Relaxed structures: Fm-3m SrS(100) on P63/mmc SrCuAs(10-10)

2 cells of SrS(100) on 1 of SrCuAs(10-10), with [011] along [1-210]; the film is strained by −0.1% and −0.4% in the plane and +0.3% along its normal. The learned potential PET-MAD placed the film on the substrate, for up to three pairs of terminations. DFT then relaxed up to 6 Å on each side of the interface, with the rest of the substrate held and the rest of the film rigid, and the same atoms of each slab alone.

The interface (12 As, 12 Cu, 12 S and 24 Sr atoms), relaxed in r2SCAN+rVV10:
60
Lattice="4.242 0 0 0 8.5123 0 0 0 53.76" pbc="T T F"
Cu 2.121 6.383 7.074
As 0 6.378 7.909
Sr 2.124 0.025 9.179
Sr 2.122 4.232 9.177
As 0.001 2.127 10.303
Cu 4.239 6.385 10.347
Cu 2.122 2.131 11.569
As 2.119 6.383 11.559
Sr 0 0 12.789
Sr 0 4.256 12.789
As 2.121 2.128 14.013
Cu 2.121 6.384 14.013
Cu 0 2.128 15.238
As 0 6.384 15.238
Sr 2.121 0 16.462
Sr 2.121 4.256 16.462
As 0 2.128 17.687
Cu 0 6.384 17.687
Cu 2.121 2.128 18.911
As 2.121 6.384 18.911
Sr 0 0 20.136
Sr 0 4.256 20.136
As 2.121 2.128 21.36
Cu 2.121 6.384 21.36
Cu 0 2.128 22.585
As 0 6.384 22.585
Sr 2.122 4.268 23.8
Sr 2.12 8.505 23.8
As 0 2.125 25.019
Cu 4.241 6.395 25.032
Cu 2.121 2.122 26.222
As 2.12 6.394 26.287
Sr 4.241 4.269 27.416
Sr 4.241 8.505 27.47
As 2.12 2.143 28.647
Cu 4.24 2.193 29.709
S 0.001 6.534 31.432
Sr 2.122 0.178 31.592
Sr 2.122 4.377 31.59
S 0.001 2.287 31.921
S 2.122 0.135 34.635
S 2.122 4.427 34.63
Sr 0.002 6.537 34.584
Sr 0.002 2.281 34.733
Sr 2.122 0.152 37.662
S 0.001 2.28 37.662
Sr 2.122 4.408 37.662
S 0.001 6.537 37.662
S 2.122 0.152 40.684
Sr 0.001 2.28 40.684
S 2.122 4.408 40.684
Sr 0.001 6.537 40.684
Sr 2.127 0.156 43.708
S 0.005 2.285 43.692
Sr 2.127 4.412 43.708
S 0.005 6.541 43.692
S 2.126 0.156 46.695
Sr 0.006 2.283 46.651
S 2.126 4.412 46.695
Sr 0.006 6.539 46.651

The strained slab of Fm-3m SrS(100) alone (12 S and 12 Sr atoms), relaxed in r2SCAN+rVV10:
24
Lattice="4.242 0 0 0 8.5123 0 0 0 28.8" pbc="T T F"
Sr 2.127 0.153 6.922
S 0.006 2.282 6.879
Sr 2.127 4.409 6.922
S 0.006 6.538 6.879
S 2.123 0.154 9.881
Sr 0.003 2.281 9.864
S 2.123 4.41 9.881
Sr 0.003 6.537 9.864
Sr 2.123 0.151 12.888
S 0.002 2.279 12.888
Sr 2.123 4.407 12.888
S 0.002 6.535 12.888
S 2.123 0.151 15.91
Sr 0.002 2.279 15.91
S 2.123 4.407 15.91
Sr 0.002 6.535 15.91
Sr 2.127 0.155 18.934
S 0.005 2.284 18.918
Sr 2.127 4.411 18.934
S 0.005 6.54 18.918
S 2.127 0.155 21.921
Sr 0.006 2.282 21.877
S 2.127 4.411 21.921
Sr 0.006 6.538 21.877
